Relaxed structures: amorphous C48H27B25 at 2.213 g/cm³

A learned potential made each cell by melting and quenching, and DFT then relaxed it at 0 K.

A cell of the glass, at a fixed density (B31C59H33), relaxed in r2SCAN+rVV10:
123
Lattice="9.3146 0 0 0 9.3146 0 0 0 9.3146" pbc="T T T"
B 2.591 7.694 0.038
C 2.997 0.914 0.05
C 7.978 1.073 0.131
C 0.391 3.423 0.19
H 7.285 8.419 0.207
C 2.054 9.125 0.332
B 7.218 2.452 0.437
C 8.223 3.769 0.463
B 0.543 9.008 0.525
H 0.578 2.444 0.645
H 2.6 4.519 0.66
B 4.876 6.352 0.651
B 5.234 8.16 0.683
H 0.966 4.094 0.815
C 4.04 2.992 0.857
C 6.268 7.072 0.986
C 3.163 2.003 1.064
B 8.643 7.162 1.12
C 8.834 0.573 1.255
B 1.725 6.377 1.264
H 5.193 9.174 1.271
H 8.248 4.222 1.454
C 2.65 5.182 1.519
C 2.195 8.203 1.639
C 4.144 5.428 1.695
H 5.704 1.667 1.811
C 4.535 3.922 1.889
C 0.324 6.454 1.966
C 7.326 7.316 1.959
H 1.412 1.494 2.06
C 6.499 2.397 2.051
C 2.401 1.869 2.329
C 5.815 3.626 2.449
B 0.97 7.712 2.503
H 7.184 8.252 2.498
C 8.506 0.761 2.552
C 3.164 8.655 2.576
H 7.383 6.545 2.722
H 2.23 2.839 2.802
B 3.227 4.487 2.775
H 9.215 5.9 2.775
B 4.631 6.443 2.819
C 7.45 1.715 3.029
H 8.664 4.461 2.997
C 4.17 7.885 3.1
B 3.081 0.763 3.18
C 6.221 4.524 3.483
H 1.172 5.412 3.547
C 0.068 0.37 3.705
C 5.641 5.776 3.743
H 2.409 6.609 3.685
B 8.687 2.505 3.92
C 0.7 8.362 3.912
C 8.645 4 3.972
B 4.863 8.867 4.059
C 1.898 5.809 4.221
C 2.923 4.693 4.338
C 6.965 1.511 4.376
H 1.668 8.596 4.375
C 3.892 0.731 4.477
H 8.502 6.899 4.506
C 0.251 1.421 4.55
H 2.387 2.558 4.591
B 7.163 4.106 4.649
H 0.102 4.411 4.614
H 4.304 1.704 4.716
H 3.795 5.106 4.833
C 6.163 8.697 4.765
C 0.037 7.414 4.97
C 7.131 0.243 5.108
C 5.912 6.217 5.064
C 6.557 2.637 5.195
C 2.54 3.431 5.209
C 1.144 6.426 5.367
B 3.208 0.026 5.734
B 5.476 7.577 5.738
C 6.747 5.223 5.771
B 5.257 3.246 5.864
B 0.877 1.519 5.958
H 1.826 7.048 5.952
H 7.054 2.397 6.143
C 3.738 3.296 6.135
B 1.344 3.748 6.233
H 3.232 7.146 6.211
C 3.882 8.015 6.197
C 7.964 0.069 6.281
B 8.926 8.177 6.311
B 0.662 5.428 6.415
H 7.51 5.705 6.378
C 2.054 0.656 6.621
C 5.811 4.418 6.737
H 8.196 0.982 6.813
C 0.324 2.721 6.788
H 8.586 2.978 6.828
B 4.195 2.104 7.121
C 3.49 4.48 7.089
C 6.03 7.733 7.246
H 1.578 9.12 7.158
C 4.616 5.182 7.326
C 2.046 4.615 7.419
C 9.081 5.95 7.49
B 7.448 8.322 7.48
B 4.54 8.005 7.627
C 5.501 1.596 7.671
C 8.833 7.448 7.707
B 6.013 0.082 7.94
B 2.744 1.443 7.862
C 6.521 3.865 7.91
B 1.108 3.249 8.058
B 1.301 5.741 8.101
H 2.168 2.561 8.244
B 5.05 6.384 8.176
H 8.715 5.33 8.348
C 6.286 2.595 8.418
H 8.649 1.403 8.63
B 7.332 4.702 8.884
C 7.155 9.274 8.911
C 1.377 6.809 9.06
C 4.101 7.499 9.07
C 0.069 7.627 9.116
H 4.514 3.091 9.213
B 6.436 6.111 9.173
H 3.991 0.482 9.294

A cell of the glass, at a fixed density (B31C59H33), relaxed in r2SCAN+rVV10:
123
Lattice="9.3146 0 0 0 9.3146 0 0 0 9.3146" pbc="T T T"
C 2.216 2.253 0.131
C 1.707 5.307 0.1
C 3.53 1.943 0.222
H 7.34 3.036 0.321
C 4.156 5.621 0.301
H 4.299 6.695 0.389
C 1.572 9.092 0.363
C 0.52 4.415 0.491
C 5.541 5.083 0.467
H 2.636 7.341 0.546
H 7.295 8.331 0.454
H 4.809 3.55 0.64
C 8.443 1.293 0.831
B 5.897 1.914 0.854
B 1.706 3.437 0.916
H 4.248 8.772 0.858
B 2.868 5.108 1.038
C 4.504 2.592 1.143
C 0.416 8.459 1.138
H 2.222 0.165 1.16
C 7.369 2.339 1.187
H 8.415 6.087 1.155
H 0.502 7.384 1.21
B 8.279 9.067 1.177
H 5.768 8.193 1.54
B 6.983 7.905 1.616
B 9.26 5.227 1.655
H 1.202 1.455 1.82
C 6.115 5.303 1.78
B 7.365 6.283 1.942
C 0.134 1.468 2.048
H 3.429 7.201 2.047
C 2.505 3.997 2.154
C 7.909 3.205 2.31
B 3.898 3.383 2.341
H 4.848 0.911 2.403
H 1.431 6.47 2.522
B 0.072 9.183 2.633
B 7.351 4.56 2.666
C 9.112 2.664 2.78
C 0.753 5.691 2.885
B 7.714 8.782 2.887
H 2.94 1.374 3.04
B 6.016 8.454 2.993
C 5.593 5.127 3.111
C 3.496 7.435 3.095
H 7.021 1.451 3.406
C 1.667 4.546 3.365
C 7.769 5.842 3.429
B 5.109 0.511 3.493
C 4.75 3.948 3.513
B 0.994 3.152 3.676
C 4.732 8.053 3.667
C 6.724 0.482 3.813
H 5.508 3.213 3.834
C 9.085 6.291 3.887
C 0.937 8.689 3.91
B 2.353 8.148 3.97
C 2.92 1.371 4.132
B 6.432 6.117 4.078
B 8.907 7.905 4.061
B 3.028 6.473 4.305
C 2.531 5.02 4.522
B 1.507 0.591 4.675
C 4.2 0.977 4.67
C 1.736 2.163 4.652
B 3.917 4.404 4.746
H 8.554 2.551 4.831
H 7.365 4.311 4.924
H 9.31 5.911 4.899
B 4.366 7.943 5.22
C 7.056 0.2 5.278
C 7.77 8.196 5.267
C 6.653 6.967 5.388
C 2.893 7.583 5.358
H 1.968 5.04 5.462
H 5.512 2.651 5.755
C 8.302 2.696 5.893
C 7.315 3.897 5.93
C 4.537 0.665 5.986
C 4.651 4.581 6.113
B 1.463 2.125 6.164
C 5.878 3.543 6.248
H 4.949 5.625 6.201
H 1.047 7.123 6.16
C 5.544 7.713 6.163
B 7.727 1.26 6.306
C 5.877 9.235 6.283
B 1.682 9.252 6.3
H 0.539 4.087 6.387
C 7.582 6.457 6.447
C 1.903 7.714 6.494
C 0.286 3.044 6.635
C 8.198 7.677 6.578
H 6.703 1.783 6.931
B 7.652 5.059 6.925
H 3.22 3.27 7.121
H 5.335 7.255 7.134
B 3.602 0.946 7.182
C 2.054 1.08 7.195
H 1.195 5.504 7.331
C 3.835 4.121 7.403
C 8.385 0.504 7.638
B 6.535 0.653 7.555
B 5.367 3.942 7.623
C 8.676 8.465 7.628
C 2.171 7.287 7.89
B 9.14 2.801 8.105
C 1.75 5.982 8.135
H 5.725 2.281 8.436
B 3.271 5.15 8.404
C 7.753 4.952 8.496
H 9.197 8.005 8.459
C 4.19 0.911 8.646
C 6.234 4.734 8.635
H 4.727 8.157 8.593
B 1.348 1.126 8.716
C 9.004 1.401 8.677
C 5.696 1.198 8.784
C 8.823 4.049 8.836
H 7.937 5.953 8.887
C 2.597 8.09 9.076
C 3.981 8.765 9.109

A cell of the glass, at a fixed density (B30C59H34), relaxed in r2SCAN+rVV10:
123
Lattice="9.2863 0 0 0 9.2863 0 0 0 9.2863" pbc="T T T"
C 4.076 0.753 0.117
B 4.056 6.823 0.118
B 0.679 1.165 0.163
B 0.722 7.199 0.523
C 6.699 2.247 0.598
C 6.457 8.704 0.574
H 8.609 5.064 0.705
H 1.956 8.915 0.786
H 3.938 9.18 0.781
C 3.282 3.503 0.926
C 1.785 6.108 0.87
C 5.622 3.223 0.977
C 7.572 5.2 1.028
B 7.986 8.785 0.96
B 3.551 1.852 1.077
B 2.002 2.773 1.123
C 8.907 0.793 1.265
H 5.486 5.431 1.368
C 4.413 7.24 1.535
C 8.832 7.534 1.502
B 7.64 1.58 1.637
C 4.405 2.942 1.728
B 7.656 6.606 1.677
C 5.64 8.104 1.778
H 0.212 3.658 2.019
C 1.606 5.426 2.016
B 6.827 3.064 2.134
H 2.192 4.49 2.077
C 4.847 5.889 2.088
H 3.55 7.597 2.118
H 4.009 5.226 2.205
C 0.478 0.297 2.436
C 7.566 4.426 2.419
H 4.425 0.565 2.532
C 2.262 1.966 2.531
C 6.619 7.23 2.675
C 5.226 9.175 2.814
C 9.074 4.201 2.868
B 9.166 8.273 2.867
C 0.641 5.425 3.044
C 1.526 0.837 3.053
C 6.516 0.474 3.164
C 7.037 1.791 3.164
C 4.32 3.085 3.201
C 5.697 6.141 3.288
B 7.261 8.422 3.544
C 3.101 2.416 3.554
H 4.427 4.081 3.63
B 6.667 4.963 3.616
H 3.331 5.51 3.613
H 5.132 2.515 3.666
B 0.832 6.598 4.038
B 9.052 3.246 4.106
C 8.101 1.955 4.191
B 4.826 8.346 4.155
C 2.237 7.1 4.295
C 2.059 0.38 4.382
C 4.887 6.75 4.406
C 8.466 8.501 4.436
C 3.449 6.133 4.489
H 0.862 3.098 4.779
C 2.398 8.397 4.84
B 8.702 0.701 4.93
B 3.056 1.659 4.909
C 9.006 7.24 5.048
C 6.721 4.367 5.084
B 7.773 3.227 5.201
H 5.672 4.04 5.228
H 8.184 6.514 5.157
H 2.674 4.25 5.253
C 4.562 8.927 5.541
H 6.087 1.577 5.55
C 3.218 5.114 5.648
H 2.234 2.339 5.733
B 9.266 3.588 5.704
C 5.806 6.773 5.704
C 4.149 1.054 5.927
B 1.735 1.12 5.967
H 0.138 7.422 6.039
B 6.76 5.548 6.149
B 5.854 8.231 6.132
C 3.2 8.427 6.092
H 0.746 5.542 6.181
C 0.202 1.089 6.255
H 2.495 5.595 6.318
C 5.42 1.689 6.416
B 8.382 2.166 6.458
H 5.366 2.751 6.585
H 3.125 7.493 6.643
C 0.539 4.606 6.701
C 2.964 0.493 6.82
B 4.244 4.9 6.808
H 0.126 0.329 7.029
B 5.031 6.338 6.997
H 7.785 8.809 7.026
H 1.49 4.249 7.1
C 6.717 8.886 7.202
C 6.243 1.04 7.589
C 7.402 1.986 7.634
C 7.475 5.492 7.63
H 1.347 7.542 7.646
H 7.66 6.563 7.845
H 4.01 2.819 7.876
C 8.914 4.827 7.888
H 4.373 8.129 7.913
C 4.303 3.86 7.968
H 9.117 8.297 8.122
H 2.474 5.909 8.176
C 4.936 7.234 8.244
B 2.95 0.421 8.362
H 1.645 2.865 8.366
H 0.164 5.584 8.472
C 0.821 8.01 8.48
B 6.201 8.107 8.486
C 7.575 2.692 8.766
B 8.908 3.495 8.793
B 6.68 5.002 8.972
B 5.683 0.815 9.147
C 5.294 4.245 9.137
C 1.629 9.219 9.056
C 0.937 2.679 9.191
C 3.744 4.488 9.224
C 2.888 5.813 9.181

A cell of the glass, at a fixed density (B31C59H33), relaxed in r2SCAN+rVV10:
123
Lattice="9.3146 0 0 0 9.3146 0 0 0 9.3146" pbc="T T T"
H 0.121 4.861 0.156
B 3.591 6.604 0.211
C 4.134 9.083 0.2
C 2.774 0.525 0.256
B 5.028 4.344 0.266
C 8.53 2.238 0.416
C 8.789 0.898 0.454
C 2.136 6.281 0.49
B 5.38 0.536 0.728
C 5.581 2.012 0.836
B 5.79 7.433 1
C 4.276 7.752 1.021
H 8.14 5.342 1.119
C 9.091 4.8 1.2
H 6.287 9.212 1.205
H 2.478 0.766 1.277
C 8.107 7.816 1.385
H 1.475 3.081 1.516
B 8.736 3.298 1.516
B 8.364 0.052 1.667
H 3.529 2.973 1.737
C 5.336 4.654 1.73
C 1.57 6.57 1.695
H 9.098 7.464 1.695
H 1.799 8.611 1.931
H 7.059 6.073 2.003
C 5.934 2.365 2.148
C 6.927 7.156 2.104
B 3.949 3.951 2.239
C 0.681 5.518 2.224
H 5.251 5.641 2.158
C 2.018 7.7 2.499
B 3.716 7.958 2.54
C 1.27 3.141 2.596
C 5.822 3.646 2.655
H 6.26 1.581 2.82
H 3.275 5.831 2.772
H 3.511 0.938 2.894
H 1.852 2.333 3.034
C 9.053 3.007 2.981
C 1.674 4.499 3.149
C 8.347 0.365 3.166
C 3.121 4.842 3.203
H 0.006 9.1 3.181
C 3.968 0.043 3.342
H 4.207 7.126 3.271
H 5.045 0.243 3.393
B 0.007 5.727 3.604
B 6.849 7.45 3.614
C 8.723 1.733 3.761
C 8.81 4.193 3.945
C 1.49 7.816 3.852
C 7.466 8.807 4.018
H 1.352 1.027 4.086
H 3.961 2.526 4.116
C 6.123 3.934 4.07
H 7.862 2.028 4.354
C 0.371 7.047 4.425
B 7.547 4.57 4.498
B 0.901 4.417 4.551
C 3.674 5.035 4.625
C 0.56 1.441 4.706
B 5.211 5.254 4.7
C 6.223 6.511 4.773
C 2.13 8.578 4.837
C 3.492 9.203 4.8
H 0.979 2.391 5.03
H 2.597 6.892 5.01
B 5.884 2.566 5.093
C 4.27 2.372 5.165
H 4.138 8.397 5.204
B 6.921 0.012 5.31
H 5.782 7.24 5.464
C 6.731 1.451 5.629
B 3.62 3.808 5.646
B 6.269 4.164 5.643
C 7.226 5.636 5.562
C 3.018 6.066 5.563
C 0.115 7.641 5.689
C 3.689 1.11 5.788
B 0.452 0.631 6.017
C 1.107 3.901 5.958
C 1.287 8.595 6.015
H 2.673 1.394 6.131
H 8.366 3.339 6.157
C 5.089 4.718 6.409
B 5.106 3.204 6.543
C 2.385 3.702 6.527
B 1.952 5.363 6.479
B 7.553 0.857 6.732
B 3.85 6.687 6.719
C 7.074 8.631 6.717
C 9.179 3.661 6.807
B 8.308 7.56 6.797
C 7.727 6.018 6.908
B 4.374 0.944 7.22
C 9.011 1.049 7.305
B 8.985 5.136 7.252
C 5.017 5.801 7.373
C 3.418 7.956 7.415
C 2.014 8.411 7.446
H 2.42 3.191 7.478
H 6.058 1.757 7.644
C 1.017 5.826 7.62
B 0.186 2.455 7.725
C 5.065 2.284 7.779
B 6.446 6.339 7.772
B 6.014 8.374 7.76
B 0.919 7.309 7.904
C 4.478 8.872 7.956
H 3.45 4.798 8.298
C 8.945 8.018 8.348
H 1.151 2.442 8.422
B 1.632 0.053 8.602
C 0.013 0.221 8.555
H 8.285 2.689 8.731
C 4.275 5.411 8.693
B 1.636 5.175 8.908
C 6.578 7.353 8.948
H 2.97 1.533 9.145
C 5.204 2.883 9.138
H 1.865 4.025 9.079
C 7.937 7.644 9.28

A cell of the glass, at a fixed density (B31C59H33), relaxed in r2SCAN+rVV10:
123
Lattice="9.3146 0 0 0 9.3146 0 0 0 9.3146" pbc="T T T"
H 3.828 7.314 0.01
C 5.477 1.669 0.13
B 8.631 5.578 0.249
H 5.483 4.36 0.319
C 2.197 5.92 0.529
H 0.448 0.66 0.648
B 1.142 4.803 0.624
B 3.703 5.641 0.801
C 3.325 0.098 0.934
C 2.214 2.686 0.856
H 7.487 0.015 1.041
B 1.541 7.382 1.03
H 7.974 2.685 1.053
B 5.961 7.049 1.316
H 8.034 7.608 1.376
C 5.158 1.572 1.509
H 2.408 1.84 1.489
C 1.427 3.61 1.461
C 2.7 8.375 1.628
C 8.18 5.553 1.722
C 3.99 0.955 1.883
C 4.65 6.408 1.884
C 7.39 6.896 1.889
H 5.619 4.164 2.01
H 0.833 7.17 2.018
H 9.048 0.009 2.11
B 7.63 2.733 2.195
B 3.509 7.21 2.467
H 0.7 1.47 2.6
B 6.017 2.067 2.72
C 6.286 3.668 2.695
H 4.892 5.684 2.658
B 7.658 4.426 2.756
B 8.216 0.171 2.924
H 8.507 3.454 2.907
B 1.129 3.499 2.986
C 7.463 1.447 3.069
H 3.082 3.366 3.242
B 9.008 5.589 3.155
B 2.967 8.708 3.233
C 3.597 0.772 3.255
H 1.853 5.39 3.438
B 7.722 7.073 3.397
C 0.959 2.057 3.491
H 0.951 8.514 3.596
H 5.761 7.191 3.74
H 4.638 3.748 3.793
C 0.974 4.844 3.808
C 3.057 7.353 3.938
B 2.243 1.303 3.971
C 8.219 8.405 4.025
C 3.734 3.248 4.102
H 2.091 6.945 4.182
C 6.529 1.615 4.251
B 4.213 1.743 4.334
B 6.496 4.12 4.259
H 4.598 5.384 4.35
B 7.778 5.716 4.388
C 6.31 6.645 4.506
C 0.328 8.447 4.493
B 0.011 1.715 4.718
H 3.759 7.202 4.746
C 5.592 5.355 4.788
C 6.389 0.382 4.998
H 0.649 7.556 5.031
C 7.217 8.655 5.063
C 6.901 2.798 5.193
H 8.809 3.737 5.308
C 0.534 0.35 5.364
C 1.981 0.683 5.355
B 1.059 4.768 5.418
C 8.436 2.745 5.537
B 3.367 3.612 5.527
C 6.482 7.527 5.733
C 5.225 0.101 5.75
C 4.258 1.181 5.839
C 8.268 5.956 5.844
C 2.026 3.823 6.209
B 5.52 4.87 6.241
C 5.172 8.147 6.189
H 0.142 0.112 6.349
C 2.961 0.545 6.266
C 0.166 5.628 6.311
C 6.283 2.459 6.583
C 4.511 3.76 6.563
C 7.282 6.663 6.715
C 4.869 2.218 6.823
H 3.316 6.764 6.844
H 1.255 7.787 6.757
H 8.997 1.488 7.11
C 8.544 2.474 7.054
H 8.548 8.235 7.125
B 4.055 7.683 7.175
H 1.855 1.975 7.327
C 6.396 5.597 7.327
C 1.522 3.021 7.396
C 7.196 2.256 7.576
C 2.904 9.13 7.551
C 0.471 5.837 7.726
C 7.977 7.532 7.737
H 6.477 8.952 7.657
C 2.454 4.134 7.762
H 6.99 4.786 7.788
B 1.627 8.23 7.79
C 0.17 3.192 8.027
B 4.017 3.913 8.058
H 0.256 0.627 8.263
B 4.424 2.007 8.361
B 1.785 5.395 8.376
B 5.355 5.987 8.369
C 6.977 8.421 8.47
C 0.087 4.594 8.618
C 9.019 6.848 8.606
C 4.629 7.49 8.619
B 3.407 0.582 8.769
B 6.914 1.459 8.841
B 2.921 2.729 8.811
H 0.173 2.52 8.89
C 4.635 4.856 9.144
C 0.709 7.988 9.066
C 9.301 0.073 9.165
C 5.859 7.744 9.227
C 7.752 0.176 9.308

A cell of the glass, at a fixed density (B31C59H33), relaxed in r2SCAN+rVV10:
123
Lattice="9.3146 0 0 0 9.3146 0 0 0 9.3146" pbc="T T T"
C 0.074 6.21 0.072
C 7.926 6.626 0.269
B 7.517 5.118 0.435
H 3.976 5.24 0.444
H 1.805 4.606 0.684
H 1.399 0.077 0.825
C 6.52 2.179 0.83
C 0.799 8.488 0.927
C 5.248 1.215 1.022
H 8.347 0.307 1.051
C 0.696 2.317 1.058
H 0.463 5.925 1.064
C 3.799 7.958 1.127
B 5.37 8.924 1.136
C 2.07 1.917 1.15
H 3.146 8.769 1.411
B 7.742 7.644 1.486
H 1.358 7.864 1.635
C 8.806 8.78 1.584
C 7.426 4.601 1.882
C 5.553 6.589 1.943
C 6.248 7.895 1.933
B 6.743 3.134 2.042
C 4.177 6.817 1.979
B 4.411 1.525 2.255
C 2.91 1.883 2.273
B 0.251 3.042 2.281
H 3.64 4.028 2.301
B 6.194 5.307 2.436
H 8.193 6.692 2.55
C 8.401 3.952 2.714
C 3.368 6.041 2.763
H 0.522 0.761 2.873
H 2.277 8.952 2.878
C 9.05 0.006 2.974
H 8.005 1.809 3.139
C 3.839 4.702 3.153
C 6.011 3.019 3.378
B 6.39 0.439 3.543
C 7.882 0.804 3.517
C 5.287 1.615 3.518
C 2.39 2.367 3.456
C 1.142 2.985 3.485
C 5.293 4.522 3.522
B 2.215 6.669 3.516
C 5.933 8.256 3.479
C 2 8.227 3.63
H 4.845 8.185 3.603
B 8.021 6.839 3.778
B 0.464 8.236 3.845
H 3.207 4.354 3.944
C 8.434 4.062 4.113
B 0.733 4.43 4.09
C 1.114 5.886 4.264
B 6.324 5.599 4.362
C 6.637 7.232 4.366
C 9.301 6.892 4.535
C 3.191 2.348 4.618
C 4.561 2.043 4.665
B 6.139 3.654 4.807
B 0.256 3.119 4.881
H 3.422 6.663 4.92
H 3.703 0.073 5.022
C 8.159 0.828 4.969
C 7.433 4.632 4.995
B 2.657 8.626 4.973
H 1.807 0.253 5.536
B 2.889 0.985 5.543
H 3.298 5.059 5.478
C 9.039 1.838 5.611
H 5.347 9.262 5.602
C 3.253 7.368 5.747
C 6.944 7.909 5.723
C 5.333 2.604 5.778
B 1.119 4.61 5.798
C 7.878 9.098 5.794
B 2.774 3.032 5.922
B 0.587 6.484 5.941
H 6.216 1.977 6.027
C 2.675 4.499 6.158
C 5.672 8.477 6.304
H 7.365 7.173 6.41
B 7.876 4.954 6.468
B 1.954 7.221 6.559
C 4.463 7.579 6.6
C 2.939 1.803 6.836
C 0.053 5.207 6.845
C 9.24 1.371 6.867
H 5.698 4.68 6.869
H 4.831 6.59 6.873
B 4.391 2.523 7.005
C 8.435 0.137 7.122
H 2.846 4.857 7.142
C 6.585 5.005 7.412
H 9.053 8.637 7.524
B 5.935 0.06 7.56
H 6.43 6.056 7.663
B 3.749 8.292 7.796
C 2.088 1.719 7.986
C 0.694 1.772 8.007
C 2.102 7.88 8.015
H 1.886 8.973 8.047
C 7.316 0.514 8.13
H 3.942 5.467 8.072
C 4.604 0.161 8.271
B 0.667 5.309 8.296
C 4.792 2.704 8.465
H 2.284 3.781 8.564
C 6.795 4.276 8.673
H 7.556 7.072 8.655
H 4.123 3.488 8.855
C 2.045 4.774 8.945
H 7.305 9.014 8.879
C 6.119 3.125 9.002
C 3.333 5.628 8.967
H 5.59 7.195 9.01
C 4.357 1.371 9.128
B 7.699 1.708 9.144
B 3.231 7.202 9.089
B 0.994 7.515 9.105
B 4.764 8.041 9.115
C 9.262 2.036 9.198
B 2.835 1.596 9.251
